Relaxed point defects in CuIn3As2Se2 (P-4m2)

Each is one defect in a periodic cell, named by the atoms that it adds and removes. Nearby atoms may have rearranged, and its site needn't be the most stable one. Unless it was free, the lattice is the bulk crystal's, which may come from another functional.

One interstitial Ni atom (As32Cu16In48NiSe32), relaxed in r2SCAN+rVV10:
129
Lattice="8.4482 8.4482 -11.7306 8.4482 -8.4482 -11.7306 -8.4482 8.4482 -11.7306" pbc="T T T"
As 8.451 6.3 -30.84
In 4.224 4.215 -29.309
In 12.67 4.221 -29.313
In 4.251 8.448 -29.336
In 8.451 8.394 -29.271
As 10.566 4.201 -27.751
As 6.331 4.203 -27.75
As 6.329 8.427 -27.748
In 2.098 2.116 -26.233
In 6.333 2.089 -26.218
In 10.566 2.086 -26.218
In 6.34 6.319 -26.218
In 10.569 6.315 -26.216
In 2.12 6.354 -26.248
In 2.119 10.567 -26.246
Se 4.21 2.133 -24.656
Se 8.449 2.101 -24.653
Se 12.687 2.122 -24.655
Se 8.455 6.332 -24.651
Se 4.225 6.358 -24.666
Se 4.234 10.579 -24.676
Cu 4.257 0.031 -23.485
Cu 4.26 4.248 -23.474
Cu 8.459 4.218 -23.458
Cu 4.236 8.472 -23.463
Cu 0.002 12.673 -23.459
Cu 0.007 4.251 -23.447
Se 2.085 -0.071 -22.266
Se 10.565 -0.004 -22.255
Se 6.351 4.23 -22.256
Se 10.566 4.227 -22.253
Se 2.144 4.312 -22.291
Se 2.12 8.484 -22.274
Se 6.342 8.455 -22.253
Se 2.11 12.65 -22.253
Se 14.783 -0.051 -22.227
Se 6.342 0.001 -22.246
Ni 0.143 0.897 -21.112
In 6.384 2.12 -20.688
In 10.591 2.111 -20.689
In 2.201 2.237 -20.696
In 6.344 6.343 -20.681
In 2.141 6.39 -20.696
In 2.11 10.562 -20.665
In 2.097 14.749 -20.67
As 4.269 2.116 -19.151
As 12.712 2.111 -19.166
As 0.006 6.366 -19.18
As 4.218 -2.123 -19.144
As 8.452 -2.104 -19.146
As 12.674 -2.126 -19.133
As 0.043 2.042 -19.072
As 8.483 2.12 -19.142
As 4.235 6.347 -19.137
As 8.457 6.342 -19.145
As 0.002 10.539 -19.119
As 4.23 10.561 -19.136
In -0.008 4.254 -17.655
In 8.45 -4.215 -17.598
In 4.203 -0.005 -17.607
In 8.453 0.007 -17.595
In -4.21 4.215 -17.599
In 4.22 4.227 -17.596
In 8.458 4.234 -17.594
In -4.225 8.448 -17.582
In 0.003 8.431 -17.565
In 4.236 8.454 -17.582
In -0.001 12.641 -17.559
As 6.327 0.012 -16.065
As 10.576 0.012 -16.062
As -2.095 4.219 -16.057
As 2.092 4.213 -16.071
As 6.335 4.23 -16.056
As 6.34 -4.214 -16.044
As 10.555 -4.22 -16.039
As 2.125 -0.023 -16.018
As 10.572 4.234 -16.049
As -2.117 8.428 -16.026
As 2.123 8.428 -16.03
As 6.345 8.453 -16.034
In 6.345 -6.325 -14.505
In 6.34 -2.092 -14.518
In -2.099 2.111 -14.512
In 2.104 2.114 -14.516
In 6.331 2.119 -14.519
In -6.334 6.337 -14.495
In -2.12 6.313 -14.491
In 2.114 6.306 -14.505
In 6.333 6.333 -14.507
Se 8.454 -2.095 -12.951
Se 8.448 2.121 -12.956
Se 8.444 -6.319 -12.92
Se 4.237 -2.102 -12.932
Se 0.004 2.11 -12.93
Se 4.218 2.125 -12.949
Se -4.231 6.346 -12.915
Se 0.002 6.329 -12.936
Se 4.227 6.329 -12.933
Se 8.441 6.331 -12.942
Cu 4.202 8.455 -11.765
Cu 4.213 -4.21 -11.733
Cu 0.006 0.001 -11.722
Cu 4.223 0.017 -11.736
Cu 8.453 0.015 -11.743
Cu -4.222 4.232 -11.718
Cu 0.005 4.223 -11.725
Cu 4.23 4.225 -11.721
Cu 0.003 8.436 -11.725
Cu 8.409 8.453 -11.748
Se 6.331 -4.168 -10.549
Se 2.12 0.005 -10.523
Se 6.34 0.029 -10.544
Se -2.106 4.23 -10.522
Se 2.118 4.226 -10.522
Se 6.345 4.207 -10.521
In 6.377 -6.258 -8.962
In 2.122 -2.108 -8.951
In 6.323 -2.072 -8.969
In -2.11 2.119 -8.95
In 2.119 6.336 -8.95
In 2.118 2.116 -8.949
In 6.344 2.111 -8.937
In -2.113 6.337 -8.947
In 6.347 6.296 -8.925
As 4.23 -2.109 -7.406
As 0.004 2.117 -7.412
As 4.227 2.108 -7.404
In 0.004 0.004 -5.863
As 2.111 0.001 -4.304

One interstitial Fe atom (As16Cu8FeIn24Se16, charge +2, atomic moments summing to 3.7 μB), loosely relaxed in r2SCAN+rVV10:
65
Lattice="-8.4482 -8.4482 0 8.4482 -8.4482 0 0 -8.4482 11.7306" pbc="T T T"
Cu -0.018 -16.867 0.01
Se -2.142 -12.623 1.143
Se 2.078 -12.634 1.152
Se -2.143 -8.436 1.188
Se 2.103 -8.444 1.184
Se -2.135 -4.23 1.16
Se 2.075 -4.241 1.163
Se -6.364 -8.441 1.252
Se 6.328 -8.427 1.265
Fe 0.007 -17.08 2.663
In -2.1 -10.54 2.746
In 2.09 -10.545 2.748
In -2.121 -6.328 2.747
In 2.081 -6.342 2.75
In 2.192 -14.651 2.78
In -2.239 -14.639 2.771
In -6.232 -10.689 2.806
In 6.233 -10.674 2.807
As -0.028 -14.873 4.205
As 0.001 -19.009 4.304
As -4.291 -14.765 4.327
As 4.253 -14.769 4.328
As -4.169 -10.561 4.339
As -0.007 -10.601 4.291
As 4.163 -10.562 4.335
As -0.021 -6.359 4.286
In -0.011 -12.714 5.847
In -0.014 -8.482 5.841
In 4.219 -16.886 5.862
In -4.237 -12.67 5.893
In 4.206 -12.67 5.89
In 4.209 -8.438 5.859
In -0.012 -4.313 5.905
In -0.012 -16.893 5.961
As -2.151 -16.888 7.427
As 2.131 -16.884 7.425
As -6.346 -12.652 7.428
As -2.111 -12.702 7.406
As 2.087 -12.696 7.409
As 6.321 -12.653 7.421
As -2.114 -8.446 7.392
As 2.093 -8.442 7.386
In -6.355 -14.793 8.937
In 6.335 -14.791 8.933
In -2.101 -10.561 8.915
In 2.079 -10.552 8.915
In -2.117 -18.998 8.97
In 2.1 -18.992 8.97
In -2.121 -14.784 8.979
In 2.105 -14.781 8.979
Se -0.009 -23.222 10.515
Se -4.263 -19.025 10.495
Se -0.008 -18.982 10.53
Se 4.247 -19.027 10.497
Se -4.255 -14.779 10.523
Se -0.006 -14.773 10.536
Se 4.243 -14.781 10.522
Se -0.01 -10.533 10.512
Cu -4.179 -16.913 11.616
Cu 4.17 -16.914 11.645
Cu -0.024 -21.101 11.689
Cu 4.197 -21.119 11.718
Cu -0.015 -16.877 11.728
Cu 4.188 -12.673 11.714
Cu -0.025 -12.643 11.694

One interstitial Fe atom (As16Cu8FeIn24Se16, charge +4, atomic moments summing to 3.7 μB), relaxed in r2SCAN+rVV10:
65
Lattice="-8.4482 -8.4482 0 8.4482 -8.4482 0 0 -8.4482 11.7306" pbc="T T T"
Cu -0.018 -8.447 0.009
Se -2.135 -12.635 1.155
Se 2.082 -12.637 1.158
Se -2.145 -8.45 1.193
Se 2.115 -8.449 1.187
Se -2.138 -4.259 1.158
Se 2.082 -4.26 1.158
Se -6.395 -8.45 1.297
Se 6.398 -8.449 1.298
Fe 0.014 -16.904 2.739
In -2.239 -14.625 2.807
In 2.248 -14.616 2.813
In -6.197 -10.73 2.813
In 6.206 -10.72 2.811
In -2.089 -10.552 2.764
In 2.097 -10.547 2.764
In 2.096 -6.353 2.763
In -2.091 -6.347 2.762
As 0.002 -18.947 4.235
As 0.001 -14.85 4.233
As -4.284 -14.776 4.345
As 0.004 -10.582 4.303
As 4.163 -10.569 4.348
As 0.003 -6.324 4.3
As 4.293 -14.776 4.351
As -4.154 -10.568 4.352
In -8.438 -12.707 5.903
In -4.219 -12.674 5.901
In 4.228 -12.672 5.903
In 0.01 -12.648 5.907
In 0.001 -8.452 5.851
In -4.217 -8.448 5.875
In 4.216 -8.448 5.869
In -0.001 -16.897 5.995
As -2.149 -16.899 7.438
As 2.148 -16.898 7.438
As -2.106 -12.712 7.428
As 2.121 -12.705 7.432
As -6.327 -12.65 7.429
As 6.343 -12.64 7.424
As -2.099 -8.45 7.396
As 2.104 -8.451 7.394
In -6.351 -14.797 8.925
In 6.366 -14.791 8.918
In -2.084 -10.559 8.919
In 2.097 -10.556 8.923
In -2.11 -19.002 8.984
In 2.122 -19.004 8.981
In -2.108 -14.798 8.988
In 2.124 -14.797 8.988
Se 0.006 -23.231 10.52
Se -4.258 -19.014 10.524
Se 0.007 -18.996 10.538
Se 4.272 -19.02 10.519
Se -4.256 -14.785 10.527
Se 0.008 -14.791 10.545
Se 4.274 -14.777 10.523
Se 0.006 -10.56 10.519
Cu -0.027 -21.118 11.705
Cu 4.191 -21.123 11.716
Cu -4.219 -16.901 11.667
Cu 4.179 -16.9 11.657
Cu -0.029 -12.666 11.709
Cu 4.191 -12.671 11.717
Cu -0.001 -8.445 11.721

One interstitial Fe atom (As16Cu8FeIn24Se16, atomic moments summing to 2.2 μB), loosely relaxed in r2SCAN+rVV10:
65
Lattice="-8.4482 -8.4482 0 8.4482 -8.4482 0 0 -8.4482 11.7306" pbc="T T T"
Cu -4.185 -12.687 0.028
Cu 4.211 -12.682 0.023
Cu 0.014 -8.438 0.005
Se -2.086 -12.636 1.214
Se 2.102 -12.623 1.212
Se -2.103 -8.467 1.208
Se 2.123 -8.457 1.202
Se -6.348 -8.362 1.233
Se 6.354 -8.36 1.213
Se -2.111 -4.308 1.174
Se 2.126 -4.31 1.169
Fe -0.049 -17.522 2.353
In -2.126 -14.698 2.813
In 2.14 -14.691 2.803
In -6.4 -10.696 2.752
In 6.297 -10.695 2.753
In -2.137 -10.55 2.798
In 2.075 -10.538 2.796
In -2.118 -6.378 2.782
In 2.122 -6.374 2.779
As -4.231 -14.76 4.336
As 0.007 -14.787 4.334
As 4.241 -14.759 4.338
As -4.283 -10.554 4.287
As -0.026 -10.552 4.338
As 4.213 -10.55 4.301
As 0.004 -6.337 4.302
As -0.055 -18.909 4.444
In 4.197 -16.895 5.849
In -4.193 -16.887 5.857
In -8.427 -12.687 5.86
In 0.005 -12.666 5.891
In -4.227 -12.638 5.877
In 4.237 -12.643 5.882
In -0.001 -8.437 5.878
In -0.007 -16.822 6.02
As -2.117 -12.662 7.427
As 2.128 -12.665 7.429
As -6.329 -12.648 7.429
As 6.355 -12.637 7.414
As -2.128 -8.435 7.396
As 2.13 -8.443 7.397
As -2.152 -16.853 7.491
As 2.151 -16.867 7.477
In -6.331 -14.78 8.932
In 6.327 -14.764 8.923
In -2.101 -10.538 8.942
In 2.117 -10.545 8.943
In -2.109 -18.996 8.983
In 2.117 -18.999 8.985
In 2.136 -14.751 9
In -2.158 -14.74 9.014
Se -0.001 -23.195 10.483
Se -4.236 -19.039 10.535
Se 0.006 -18.996 10.542
Se 4.25 -19.032 10.533
Se -0.003 -14.787 10.525
Se 4.261 -14.783 10.548
Se 0.012 -10.564 10.518
Se -4.276 -14.797 10.568
Cu 0.028 -8.415 11.617
Cu 0.013 -21.108 11.728
Cu -4.173 -16.935 11.692
Cu 4.198 -16.918 11.673
Cu 0.014 -12.679 11.726

One interstitial Fe atom (As16Cu8FeIn24Se16, charge +1, atomic moments summing to 2.9 μB), loosely relaxed in r2SCAN+rVV10:
65
Lattice="-8.4482 -8.4482 0 8.4482 -8.4482 0 0 -8.4482 11.7306" pbc="T T T"
Cu 4.183 -12.686 -0.001
Se -2.122 -12.631 1.178
Se 2.076 -12.632 1.184
Se -6.353 -8.381 1.231
Se -2.133 -8.446 1.193
Se 2.102 -8.448 1.188
Se 6.332 -8.378 1.244
Se -2.139 -4.275 1.152
Se 2.097 -4.281 1.151
Fe -0.009 -17.561 2.416
In -2.156 -14.675 2.799
In 2.125 -14.684 2.794
In -6.301 -10.705 2.766
In 6.268 -10.704 2.776
In -2.115 -10.543 2.766
In 2.078 -10.54 2.766
In -2.138 -6.352 2.763
In 2.104 -6.36 2.762
As -4.256 -14.76 4.323
As -0.014 -14.773 4.308
As 4.224 -14.76 4.322
As -4.224 -10.554 4.305
As 4.187 -10.554 4.306
As -0.018 -10.549 4.314
As -0.017 -6.332 4.28
As -0.015 -18.95 4.412
In -4.218 -16.885 5.849
In 4.192 -16.884 5.848
In -4.235 -12.651 5.877
In -0.012 -12.654 5.877
In 4.204 -12.652 5.876
In -0.016 -8.434 5.852
In -0.01 -4.277 5.884
In -0.016 -16.821 5.968
As -2.154 -16.867 7.45
As 2.128 -16.869 7.445
As -2.124 -12.664 7.421
As 2.1 -12.66 7.422
As -6.344 -12.641 7.417
As 6.321 -12.641 7.408
As -2.132 -8.436 7.384
As 2.105 -8.437 7.382
In -6.348 -14.778 8.921
In 6.321 -14.774 8.917
In -2.115 -10.536 8.934
In 2.097 -10.534 8.936
In -2.117 -18.991 8.967
In 2.103 -18.987 8.97
In -2.146 -14.758 8.983
In 2.123 -14.759 8.978
Se -0.012 -23.209 10.483
Se -4.248 -19.03 10.515
Se -0.007 -18.996 10.528
Se 4.237 -19.031 10.517
Se -4.271 -14.792 10.532
Se -0.007 -14.789 10.515
Se 4.249 -14.79 10.526
Se -0.008 -10.553 10.522
Cu -0.016 -21.114 11.704
Cu -4.191 -16.924 11.659
Cu -0.013 -16.889 11.724
Cu 4.19 -16.923 11.67
Cu -0.016 -12.676 11.698
Cu 4.227 -12.688 11.723
Cu -0.008 -8.416 11.655

One interstitial Fe atom (As16Cu8FeIn24Se16, charge +3, atomic moments summing to 4.5 μB), relaxed in r2SCAN+rVV10:
65
Lattice="-8.4482 -8.4482 0 8.4482 -8.4482 0 0 -8.4482 11.7306" pbc="T T T"
Se -2.143 -12.637 1.136
Se 2.075 -12.64 1.141
Se -2.145 -4.26 1.136
Se 2.076 -4.259 1.139
Se -2.15 -8.451 1.179
Se 2.106 -8.452 1.17
Se -6.4 -8.449 1.283
Se 6.378 -8.448 1.291
Fe 0.001 -16.899 2.722
In -2.109 -10.553 2.74
In 2.078 -10.548 2.738
In 2.078 -6.353 2.735
In -2.11 -6.346 2.737
In -2.257 -14.621 2.788
In 2.226 -14.62 2.792
In -6.218 -10.727 2.79
In 6.19 -10.724 2.787
As -0.018 -18.949 4.22
As -0.019 -14.848 4.223
As -4.304 -14.777 4.33
As 4.274 -14.778 4.336
As -4.174 -10.569 4.338
As -0.014 -10.578 4.285
As 4.145 -10.571 4.332
As -0.015 -6.326 4.282
In -0.012 -8.452 5.839
In 4.218 -16.896 5.867
In -4.233 -12.676 5.892
In 4.214 -12.673 5.892
In -0.002 -12.641 5.898
In 4.208 -8.45 5.859
In -0.004 -4.262 5.894
In -0.014 -16.9 5.977
As -2.157 -16.901 7.429
As 2.132 -16.898 7.427
As -2.118 -12.712 7.419
As 2.107 -12.701 7.426
As -6.342 -12.649 7.424
As 6.33 -12.644 7.417
As -2.111 -8.453 7.388
As 2.093 -8.45 7.384
In -6.364 -14.798 8.923
In 6.352 -14.794 8.917
In -2.096 -10.561 8.917
In 2.084 -10.551 8.924
In -2.113 -19.004 8.981
In 2.104 -19.001 8.981
In -2.115 -14.801 8.985
In 2.105 -14.796 8.985
Se -0.006 -23.237 10.512
Se -4.264 -19.01 10.513
Se -0.004 -19.001 10.536
Se 4.258 -19.019 10.509
Se -4.265 -14.784 10.515
Se -0.004 -14.788 10.54
Se 4.259 -14.777 10.512
Se -0.006 -10.55 10.512
Cu -4.219 -16.898 11.649
Cu -0.029 -21.124 11.688
Cu 4.186 -21.123 11.699
Cu -0.022 -16.894 11.722
Cu 4.183 -16.899 11.65
Cu 8.438 -16.89 11.727
Cu -0.031 -12.658 11.689
Cu 4.187 -12.669 11.698

One interstitial Co atom (As16CoCu8In24Se16, charge +3), loosely relaxed in r2SCAN+rVV10:
65
Lattice="-8.4482 -8.4482 0 8.4482 -8.4482 0 0 -8.4482 11.7306" pbc="T T T"
Co -5.042 -6.336 0.91
Se -2.098 -8.481 1.143
Se -2.099 -4.191 1.146
Se 2.09 -12.832 1.158
Se -2.124 -12.682 1.158
Se 2.106 -8.473 1.208
Se 6.323 -8.441 1.155
Se -6.361 -8.288 1.153
Se 2.105 -4.2 1.212
In -2.305 -6.337 2.643
In -2.207 -14.786 2.714
In -2.078 -10.591 2.745
In 6.371 -10.53 2.747
In 2.195 -10.582 2.781
In -6.255 -10.535 2.781
In 2.018 -6.338 2.796
In 1.957 -14.787 3.125
As -0.158 -6.336 4.216
As 0.036 -18.961 4.264
As -4.284 -14.787 4.284
As -4.162 -10.552 4.308
As 0.035 -10.606 4.261
As 4.287 -10.566 4.309
As -0.215 -14.784 4.425
As 4.207 -14.786 4.394
In -4.238 -12.689 5.838
In -0.034 -8.443 5.763
In 4.212 -8.432 5.845
In -0.032 -4.228 5.765
In -0.036 -16.933 5.924
In -0.037 -12.632 5.923
In 4.22 -12.633 5.903
In -4.228 -8.488 5.908
As -6.378 -12.658 7.334
As 2.069 -8.466 7.334
As 2.097 -16.904 7.429
As 2.098 -12.668 7.426
As 6.352 -12.652 7.396
As -2.095 -8.475 7.398
As -2.163 -16.91 7.461
As -2.165 -12.665 7.457
In -6.491 -14.787 8.812
In 2.084 -19.041 8.925
In 6.289 -14.787 8.882
In 2.083 -10.533 8.924
In -2.1 -19.03 8.974
In -2.004 -14.787 8.952
In 2.114 -14.785 8.95
In -2.101 -10.547 8.972
Se -4.356 -14.783 10.441
Se -0.059 -23.23 10.461
Se -4.25 -19.023 10.514
Se 0.013 -19.034 10.54
Se 4.2 -18.992 10.514
Se 4.223 -14.781 10.507
Se 0.012 -10.536 10.54
Se 0.034 -14.784 10.57
Cu -0.007 -21.156 11.698
Cu 4.23 -21.065 11.712
Cu -4.218 -16.949 11.711
Cu 0.041 -16.92 11.707
Cu 4.178 -16.877 11.718
Cu 8.439 -16.859 11.691
Cu 0.041 -12.651 11.71
Cu 4.178 -12.687 11.725

One interstitial Co atom (As16CoCu8In24Se16, charge +1, atomic moments summing to 2 μB), loosely relaxed in r2SCAN+rVV10:
65
Lattice="-8.4482 -8.4482 0 8.4482 -8.4482 0 0 -8.4482 11.7306" pbc="T T T"
Cu 4.189 -12.682 0.008
Se -2.131 -12.654 1.193
Se 2.079 -12.642 1.189
Se -2.12 -8.452 1.194
Se -6.335 -8.393 1.2
Se 2.099 -8.444 1.185
Se 6.33 -8.426 1.232
Se -2.137 -4.252 1.178
Se 2.092 -4.254 1.172
Co 0.023 -17.61 2.291
In -2.135 -14.718 2.804
In 2.108 -14.711 2.79
In -6.281 -10.677 2.808
In 6.237 -10.695 2.835
In -2.106 -10.555 2.767
In 2.065 -10.543 2.761
In -2.138 -6.353 2.76
In 2.102 -6.352 2.759
As -4.252 -14.769 4.314
As -0.01 -14.761 4.324
As 4.216 -14.766 4.314
As -4.206 -10.546 4.329
As -0.019 -10.542 4.325
As 4.149 -10.545 4.333
As -0.017 -6.328 4.28
As -0.046 -18.971 4.36
In -4.231 -16.871 5.869
In 4.193 -16.872 5.865
In -0.023 -16.84 5.922
In -4.231 -12.665 5.876
In 4.2 -12.664 5.88
In -0.013 -12.641 5.891
In -0.018 -8.417 5.857
In 0.003 -4.26 5.864
As -2.144 -16.873 7.436
As 2.107 -16.879 7.43
As -2.125 -12.66 7.429
As 2.099 -12.663 7.433
As -6.341 -12.642 7.412
As 6.331 -12.641 7.393
As -2.131 -8.432 7.395
As 2.096 -8.43 7.398
In -6.335 -14.771 8.927
In 6.317 -14.765 8.915
In -2.13 -10.532 8.944
In 2.109 -10.532 8.945
In -2.113 -18.993 8.957
In 2.1 -18.988 8.968
In -2.125 -14.766 8.974
In 2.108 -14.772 8.974
Se -0.014 -23.188 10.474
Se -4.231 -19.029 10.517
Se -0.009 -19.005 10.529
Se 4.222 -19.024 10.526
Se -4.247 -14.783 10.53
Se -0.007 -14.779 10.535
Se 4.238 -14.785 10.524
Se -0.008 -10.544 10.512
Cu -4.167 -16.916 11.65
Cu -0.01 -8.392 11.624
Cu -0.023 -21.114 11.726
Cu -0.009 -16.898 11.717
Cu 4.187 -16.911 11.673
Cu -0.019 -12.662 11.71
Cu 4.22 -12.685 11.727

One interstitial Co atom (As16CoCu8In24Se16, charge -1), loosely relaxed in r2SCAN+rVV10:
65
Lattice="-8.4482 -8.4482 0 8.4482 -8.4482 0 0 -8.4482 11.7306" pbc="T T T"
Cu -0.034 -8.421 0.02
Cu 4.244 -8.409 0.023
Cu -4.187 -12.647 0.089
Cu -0.039 -4.201 0.09
Se 2.121 -12.412 0.966
Se -6.341 -8.452 1.105
Se 2.105 -8.375 1.185
Se 6.341 -8.443 1.247
Se 2.111 -4.132 1.223
Se -2.071 -12.737 1.28
Se -2.129 -8.434 1.261
Se -2.159 -4.313 1.291
In 2.131 -14.595 2.374
In 6.295 -10.593 2.749
In -2.062 -10.585 2.764
In -6.329 -10.455 2.829
In 2.117 -10.481 2.756
In 2.121 -6.262 2.756
In -1.944 -14.844 2.947
In -2.278 -6.404 2.976
As -0.043 -19.092 4.278
As -4.209 -14.809 4.301
As 0.366 -14.802 4.3
As 3.871 -14.813 4.338
As -4.176 -10.634 4.29
As 0.032 -10.561 4.321
As 4.208 -10.546 4.314
As -0.002 -6.363 4.297
Co 2.094 -15.695 5.627
In 0.058 -12.71 5.842
In 4.171 -12.69 5.835
In -0.009 -17.048 5.872
In -4.213 -12.723 5.859
In -4.287 -8.624 5.932
In 0.024 -8.45 5.863
In 4.175 -8.445 5.873
In -0.013 -4.278 5.859
As -2.128 -16.849 7.374
As -6.335 -12.661 7.399
As -2.078 -12.658 7.378
As 6.308 -12.654 7.376
As -2.116 -8.405 7.368
As 2.118 -12.639 7.476
As 2.099 -8.462 7.458
As 2.037 -16.851 7.609
In -2.12 -18.969 8.898
In -6.331 -14.772 8.938
In 6.31 -14.75 8.936
In -2.072 -14.749 8.943
In -2.074 -10.521 8.896
In 2.138 -19.041 8.999
In 2.119 -10.556 9.035
In 2.117 -14.723 9.061
Se -0.007 -23.217 10.496
Se -4.166 -19.01 10.546
Se -0.037 -18.964 10.499
Se 4.306 -18.952 10.504
Se -4.203 -14.774 10.497
Se -0.033 -14.735 10.592
Se 4.272 -14.732 10.584
Se -0.036 -10.564 10.553
Cu -0.066 -21.098 11.678
Cu -4.188 -16.884 11.712
Cu 8.408 -16.879 11.702
Cu -4.14 -12.646 11.661

One interstitial Co atom (As16CoCu8In24Se16, atomic moments summing to 1.2 μB), loosely relaxed in r2SCAN+rVV10:
65
Lattice="-8.4482 -8.4482 0 8.4482 -8.4482 0 0 -8.4482 11.7306" pbc="T T T"
Cu -4.203 -12.691 0.003
Cu 4.171 -12.686 0.006
Se -2.142 -4.341 1.139
Se -2.109 -12.638 1.201
Se 2.07 -12.641 1.207
Se -2.121 -8.472 1.191
Se 2.12 -8.462 1.19
Se -6.399 -8.363 1.197
Se 2.113 -4.31 1.153
Se 6.392 -8.374 1.257
Co 0.012 -17.677 2.36
In -6.373 -10.686 2.737
In 6.313 -10.723 2.72
In -2.123 -14.699 2.811
In 2.081 -14.721 2.8
In -2.13 -10.553 2.782
In 2.082 -10.548 2.786
In -2.15 -6.385 2.762
In 2.102 -6.375 2.766
As -4.247 -14.768 4.319
As 4.205 -14.769 4.313
As -4.272 -10.559 4.278
As 4.223 -10.556 4.275
As -0.026 -10.514 4.326
As -0.024 -6.303 4.281
As -0.074 -18.857 4.412
As -0.019 -14.725 4.364
In 4.174 -16.895 5.836
In -8.419 -12.632 5.817
In 4.236 -8.449 5.84
In -4.245 -12.649 5.865
In -0.004 -12.609 5.902
In 4.217 -12.646 5.854
In -0.021 -8.397 5.863
In -0.027 -16.787 6.003
As -2.137 -12.653 7.422
As 2.125 -12.656 7.426
As -6.344 -12.643 7.419
As 6.351 -12.629 7.369
As -2.149 -8.435 7.378
As 2.11 -8.441 7.38
As -2.171 -16.851 7.476
As 2.131 -16.86 7.464
In -6.35 -14.781 8.919
In 6.323 -14.753 8.89
In -2.124 -10.532 8.941
In 2.103 -10.536 8.938
In -2.123 -18.999 8.96
In 2.11 -18.99 8.974
In 2.14 -14.752 8.993
In -2.163 -14.74 9.003
Se -0.024 -23.212 10.468
Se -4.244 -19.031 10.524
Se -0.009 -19.009 10.524
Se 4.235 -19.019 10.539
Se -4.289 -14.799 10.546
Se -0.006 -14.798 10.512
Se 4.273 -14.79 10.531
Se -0.006 -10.572 10.51
Cu -0.026 -8.426 11.628
Cu -0.014 -21.126 11.709
Cu -4.211 -16.928 11.697
Cu 0.002 -16.902 11.723
Cu 4.243 -16.911 11.716
Cu -0.007 -12.688 11.711

One interstitial Co atom (As16CoCu8In24Se16, charge +2, atomic moments summing to 2.8 μB), loosely relaxed in r2SCAN+rVV10:
65
Lattice="-8.4482 -8.4482 0 8.4482 -8.4482 0 0 -8.4482 11.7306" pbc="T T T"
Cu 4.182 -4.247 0.004
Se 2.081 -12.761 1.204
Se -2.135 -12.668 1.161
Se -6.361 -8.362 1.204
Se -2.134 -8.414 1.2
Se 2.063 -8.449 1.178
Se 6.31 -8.44 1.162
Se -2.136 -4.243 1.191
Se 2.06 -4.214 1.179
Co -4.525 -6.343 1.257
In -2.205 -14.782 2.722
In -2.124 -10.573 2.747
In 2.14 -10.566 2.748
In 6.327 -10.542 2.745
In 2.085 -6.334 2.748
In -6.314 -10.551 2.751
In -2.029 -6.331 2.819
In 1.836 -14.79 2.957
As 4.17 -14.788 4.203
As 0.001 -19 4.26
As -4.273 -14.782 4.302
As -4.22 -10.564 4.289
As 0.002 -10.573 4.256
As 4.231 -10.558 4.288
As -0.224 -14.785 4.431
As 0.028 -6.336 4.356
In -4.249 -12.672 5.845
In 4.199 -12.682 5.81
In -0.028 -8.491 5.848
In -4.251 -8.444 5.812
In 4.197 -8.45 5.841
In -0.024 -21.083 5.851
In -0.042 -16.96 5.893
In -0.042 -12.614 5.894
As -2.16 -16.925 7.422
As 2.102 -16.894 7.387
As -6.358 -12.651 7.392
As 2.104 -12.674 7.385
As 6.3 -12.672 7.38
As -2.159 -12.644 7.424
As 2.088 -8.47 7.389
As -2.148 -8.45 7.379
In 2.077 -19 8.939
In -6.437 -14.786 8.876
In -2.038 -14.785 8.899
In 2.105 -14.783 8.921
In 6.302 -14.785 8.912
In 2.082 -10.568 8.939
In -2.145 -19.033 8.953
In -2.138 -10.536 8.953
Se -4.252 -14.787 10.423
Se -0.039 -23.237 10.487
Se -4.258 -19.029 10.53
Se -0.023 -19.022 10.523
Se 4.19 -18.994 10.52
Se 0.009 -14.788 10.512
Se 4.207 -14.785 10.505
Se -0.019 -10.547 10.523
Cu -0.019 -21.143 11.691
Cu -4.208 -16.936 11.678
Cu -0.031 -16.903 11.689
Cu 4.18 -16.881 11.724
Cu 8.431 -16.878 11.696
Cu -0.029 -12.668 11.686
Cu -4.209 -12.639 11.67
